Relaxed structures from a DFT study of the reaction IrF6* → IrF5* + F* on Ir(111) precovered with 5.8 NH per nm²

They can include metastable forms and reference structures, such as a clean host or a free molecule. Learned potentials proposed many of the starting structures, and made any amorphous part.

A slab (H6Ir96N6), relaxed in rev-vdW-DF2 with the first 64 atoms held:
108
Lattice="10.9144 0 0 -5.4572 9.4522 0 0 0 27.5" pbc="T T F"
Ir 1.364 0.788 6
Ir 4.093 0.788 6
Ir 6.822 0.788 6
Ir 9.55 0.788 6
Ir 0 3.151 6
Ir 2.729 3.151 6
Ir 5.457 3.151 6
Ir 8.186 3.151 6
Ir -1.364 5.514 6
Ir 1.364 5.514 6
Ir 4.093 5.514 6
Ir 6.822 5.514 6
Ir -2.729 7.877 6
Ir 0 7.877 6
Ir 2.729 7.877 6
Ir 5.457 7.877 6
Ir 0 0 8.228
Ir 2.729 0 8.228
Ir 5.457 0 8.228
Ir 8.186 0 8.228
Ir -1.364 2.363 8.228
Ir 1.364 2.363 8.228
Ir 4.093 2.363 8.228
Ir 6.822 2.363 8.228
Ir -2.729 4.726 8.228
Ir 0 4.726 8.228
Ir 2.729 4.726 8.228
Ir 5.457 4.726 8.228
Ir -4.093 7.089 8.228
Ir -1.364 7.089 8.228
Ir 1.364 7.089 8.228
Ir 4.093 7.089 8.228
Ir 0 1.575 10.456
Ir 2.729 1.575 10.456
Ir 5.457 1.575 10.456
Ir 8.186 1.575 10.456
Ir -1.364 3.938 10.456
Ir 1.364 3.938 10.456
Ir 4.093 3.938 10.456
Ir 6.822 3.938 10.456
Ir -2.729 6.301 10.456
Ir 0 6.301 10.456
Ir 2.729 6.301 10.456
Ir 5.457 6.301 10.456
Ir -4.093 8.665 10.456
Ir -1.364 8.665 10.456
Ir 1.364 8.665 10.456
Ir 4.093 8.665 10.456
Ir 1.364 0.788 12.684
Ir 4.093 0.788 12.684
Ir 6.822 0.788 12.684
Ir 9.55 0.788 12.684
Ir 0 3.151 12.684
Ir 2.729 3.151 12.684
Ir 5.457 3.151 12.684
Ir 8.186 3.151 12.684
Ir -1.364 5.514 12.684
Ir 1.364 5.514 12.684
Ir 4.093 5.514 12.684
Ir 6.822 5.514 12.684
Ir -2.729 7.877 12.684
Ir 0 7.877 12.684
Ir 2.729 7.877 12.684
Ir 5.457 7.877 12.684
Ir 5.462 0.007 14.91
Ir 8.185 0.004 14.874
Ir -1.366 2.378 14.894
Ir 1.38 2.36 14.892
Ir 4.093 2.377 14.912
Ir 6.811 2.366 14.929
Ir 0.009 4.722 14.876
Ir 2.742 4.739 14.937
Ir 5.459 4.727 14.883
Ir 8.178 4.714 14.903
Ir -1.367 7.084 14.909
Ir 1.373 7.081 14.915
Ir 4.108 7.083 14.906
Ir 6.827 7.07 14.938
Ir -2.729 9.445 14.875
Ir 5.446 9.438 14.896
Ir 0.009 1.568 17.068
Ir 8.24 1.607 17.07
Ir 1.377 3.875 17.071
Ir 0.016 6.285 17.092
Ir -4.139 8.688 17.068
Ir -1.367 8.653 17.092
Ir 1.379 8.669 17.1
Ir 5.498 1.481 17.24
Ir 2.665 1.564 17.17
Ir -1.31 3.875 17.168
Ir 2.648 6.305 17.243
Ir -2.66 6.378 17.244
Ir 4.128 8.73 17.164
Ir 4.041 3.918 17.254
Ir 6.879 3.889 17.261
Ir 5.486 6.361 17.262
N 4.005 0.704 18.411
N 5.469 3.077 18.427
N -1.244 5.465 18.416
N 4.048 5.542 18.437
N 6.894 5.539 18.432
N 2.724 7.992 18.416
H 4.016 0.684 19.435
H -1.224 5.485 19.44
H 2.695 7.997 19.44
H 5.47 3.075 19.454
H 4.036 5.541 19.463
H 6.896 5.546 19.458
